Relaxed surfaces of Mn2Ir (I41/amd)

Miller indices refer to the conventional cell with roughly a = 3.8 Å, c = 23.3 Å. A slab's termination, or an adsorbate's site, needn't be the most stable one. Unless it was free, the lattice is the bulk crystal's, which may come from another functional.

A (116) slab (20 Ir and 40 Mn atoms), relaxed in r2SCAN:
60
Lattice="5.3292 0 0 0 14.1174 0 0 0 23.1781" pbc="T T F"
Mn 0.035 1.76 7.146
Mn 0.034 6.389 7.066
Mn 1.297 8.819 7.146
Mn 1.298 13.448 7.066
Mn 2.705 1.789 7.152
Mn 3.984 4.18 7.219
Mn 3.957 8.848 7.152
Mn 2.678 11.239 7.219
Ir 1.336 4.083 7.283
Ir 2.682 6.496 7.307
Ir 5.326 11.142 7.283
Ir 3.979 13.555 7.307
Mn 2.648 0.25 9.359
Mn 5.326 0.295 9.39
Ir 3.988 2.573 9.375
Mn 1.325 2.681 9.436
Mn 2.677 4.912 9.384
Ir 5.327 5.017 9.426
Mn 4.014 7.309 9.359
Mn 1.335 7.354 9.39
Ir 2.673 9.632 9.375
Mn 0.007 9.74 9.436
Mn 3.984 11.971 9.384
Ir 1.335 12.076 9.426
Ir 1.323 1.088 11.56
Mn 3.998 1.165 11.626
Mn 5.328 3.414 11.552
Ir 2.673 3.492 11.618
Mn 1.341 5.79 11.581
Mn 4.006 5.848 11.597
Ir 0.009 8.146 11.56
Mn 2.664 8.223 11.626
Mn 1.333 10.473 11.552
Ir 3.988 10.55 11.618
Mn 5.32 12.849 11.581
Mn 2.655 12.906 11.597
Mn 2.671 1.899 13.742
Mn 3.99 8.957 13.742
Ir 0.008 2.006 13.803
Mn 1.349 4.329 13.819
Mn 3.999 4.284 13.788
Ir 2.662 6.621 13.752
Mn 0.013 6.726 13.794
Ir 1.324 9.064 13.803
Mn 2.662 11.343 13.788
Mn 5.313 11.388 13.819
Ir 3.999 13.679 13.752
Mn 1.32 13.784 13.794
Ir 2.661 0.496 15.895
Ir 0.018 5.142 15.871
Ir 4.001 7.555 15.895
Ir 1.315 12.201 15.871
Mn 0.013 0.399 15.96
Mn 1.291 2.791 16.026
Mn 3.96 2.819 16.033
Mn 1.32 7.458 15.96
Mn 0.041 9.85 16.026
Mn 2.701 9.878 16.033
Mn 2.699 5.249 16.112
Mn 3.962 12.308 16.112

A (001) slab (4 Ir and 8 Mn atoms), relaxed in r2SCAN:
12
Lattice="3.7683 0 0 0 3.7683 0 0 0 24.1458" pbc="T T F"
Mn 0 0 7.007
Ir 1.884 1.884 7.374
Mn 1.884 0 9.123
Mn 0 1.884 9.182
Ir 1.884 1.884 11.063
Mn 0 0 11.179
Mn 0 1.884 12.966
Ir 1.884 0 13.083
Mn 0 0 14.964
Mn 1.884 1.884 15.022
Ir 1.884 0 16.772
Mn 0 1.884 17.139

A (118) slab (24 Ir and 48 Mn atoms), relaxed in r2SCAN:
72
Lattice="5.3292 0 0 2.6646 15.7798 0 0 0 25.869" pbc="T T F"
Mn 4.093 3.543 7.174
Ir 1.367 3.928 7.372
Mn 2.768 6.074 7.482
Mn 5.39 6.134 7.511
Mn 6.673 8.469 7.898
Ir 4.022 8.374 7.962
Mn 2.706 10.678 8.055
Ir 5.357 10.748 8.31
Mn 3.955 13.065 8.454
Mn 6.618 13.092 8.471
Ir 2.642 15.35 8.913
Mn 5.322 15.455 8.854
Mn 1.271 1.894 8.962
Ir 3.957 1.938 9.186
Mn 2.677 4.314 9.52
Mn 5.325 4.273 9.489
Ir 1.358 6.589 9.82
Mn 4.015 6.682 9.905
Mn 5.362 8.892 10.15
Ir 2.68 8.994 10.212
Mn 4.008 11.305 10.488
Mn 6.688 11.268 10.452
Ir 5.333 13.56 10.775
Mn 2.668 13.665 10.849
Mn 3.964 0.085 11.111
Ir 1.321 0.202 11.15
Mn 2.643 2.465 11.395
Mn 5.316 2.506 11.445
Ir 3.991 4.785 11.766
Mn 1.33 4.876 11.836
Mn 2.679 7.11 12.097
Ir 5.35 7.172 12.174
Mn 4.02 9.456 12.446
Mn 6.682 9.511 12.471
Ir 2.677 11.794 12.74
Mn 5.33 11.853 12.827
Mn 3.996 14.098 13.042
Ir 6.649 14.157 13.129
Mn 2.642 0.715 13.423
Mn 5.309 0.66 13.398
Ir 1.311 2.999 13.695
Mn 3.983 3.061 13.771
Mn 5.332 5.296 14.033
Ir 2.671 5.386 14.103
Mn 1.346 7.665 14.424
Mn 4.019 7.706 14.474
Ir 5.34 9.969 14.719
Mn 2.697 10.086 14.759
Mn 6.658 12.286 15.02
Ir 3.993 12.391 15.094
Mn 5.318 14.646 15.382
Mn 2.639 14.683 15.417
Ir 3.982 1.178 15.657
Mn 1.299 1.279 15.719
Mn 2.646 3.49 15.964
Ir 5.303 3.583 16.049
Mn 3.984 5.857 16.349
Mn 1.337 5.898 16.38
Ir 2.705 8.234 16.683
Mn 5.391 8.277 16.907
Mn 4.004 10.497 17.015
Ir 6.685 10.601 16.957
Mn 2.707 12.859 17.399
Mn 5.371 12.886 17.416
Ir 3.969 15.203 17.559
Mn 6.619 15.273 17.814
Ir 2.639 1.798 17.907
Mn 5.318 1.703 17.971
Mn 1.272 4.038 18.358
Mn 3.893 4.098 18.387
Ir 5.294 6.244 18.497
Mn 2.568 6.628 18.695

A (114) slab (20 Ir and 40 Mn atoms), relaxed in r2SCAN:
60
Lattice="5.3292 0 0 2.6646 12.7985 0 0 0 26.0601" pbc="T T F"
Mn 2.622 12.458 7.21
Ir 5.311 12.174 7.367
Mn 3.93 10.01 7.536
Mn 6.617 9.972 7.547
Mn 5.349 7.584 7.879
Ir 2.668 7.724 8.089
Mn 3.981 5.435 8.4
Ir 1.328 5.362 8.473
Mn 5.364 3.031 8.715
Mn 2.698 3.096 8.718
Mn 1.323 0.696 9.205
Ir 3.989 0.828 9.186
Ir 2.686 11.202 9.576
Mn 5.341 11.286 9.672
Mn 4.009 8.883 9.971
Mn 6.668 8.942 10.002
Mn 2.667 6.528 10.407
Ir 5.317 6.64 10.431
Ir 3.985 4.225 10.8
Mn 1.321 4.333 10.831
Mn 2.66 1.941 11.194
Mn 5.324 1.991 11.212
Mn 6.67 12.395 11.576
Ir 3.997 12.471 11.67
Ir 5.337 10.089 12.013
Mn 2.666 10.189 12.032
Mn 4.008 7.831 12.424
Mn 6.665 7.776 12.417
Mn 5.326 5.428 12.8
Ir 2.668 5.516 12.848
Ir 1.328 3.141 13.212
Mn 4 3.229 13.26
Mn 5.318 0.826 13.637
Mn 2.661 0.881 13.643
Mn 3.996 11.266 14.029
Ir 6.654 11.367 14.047
Ir 2.664 8.984 14.39
Mn 5.321 9.061 14.484
Mn 4.002 6.666 14.848
Mn 6.666 6.716 14.866
Mn 2.676 4.324 15.229
Ir 5.341 4.433 15.261
Ir 4.009 2.017 15.629
Mn 1.33 2.129 15.653
Mn 5.323 12.514 16.058
Mn 2.653 12.573 16.089
Mn 6.649 10.17 16.388
Ir 3.975 10.254 16.484
Ir 5.337 7.83 16.874
Mn 2.674 7.961 16.855
Mn 1.298 5.561 17.342
Mn 3.962 5.627 17.345
Ir 2.669 3.295 17.587
Mn 5.345 3.222 17.661
Ir 1.329 0.933 17.971
Mn 3.978 1.073 18.181
Mn 2.731 11.446 18.525
Mn 5.373 11.484 18.513
Ir 6.68 9.282 18.693
Mn 4.04 8.998 18.85
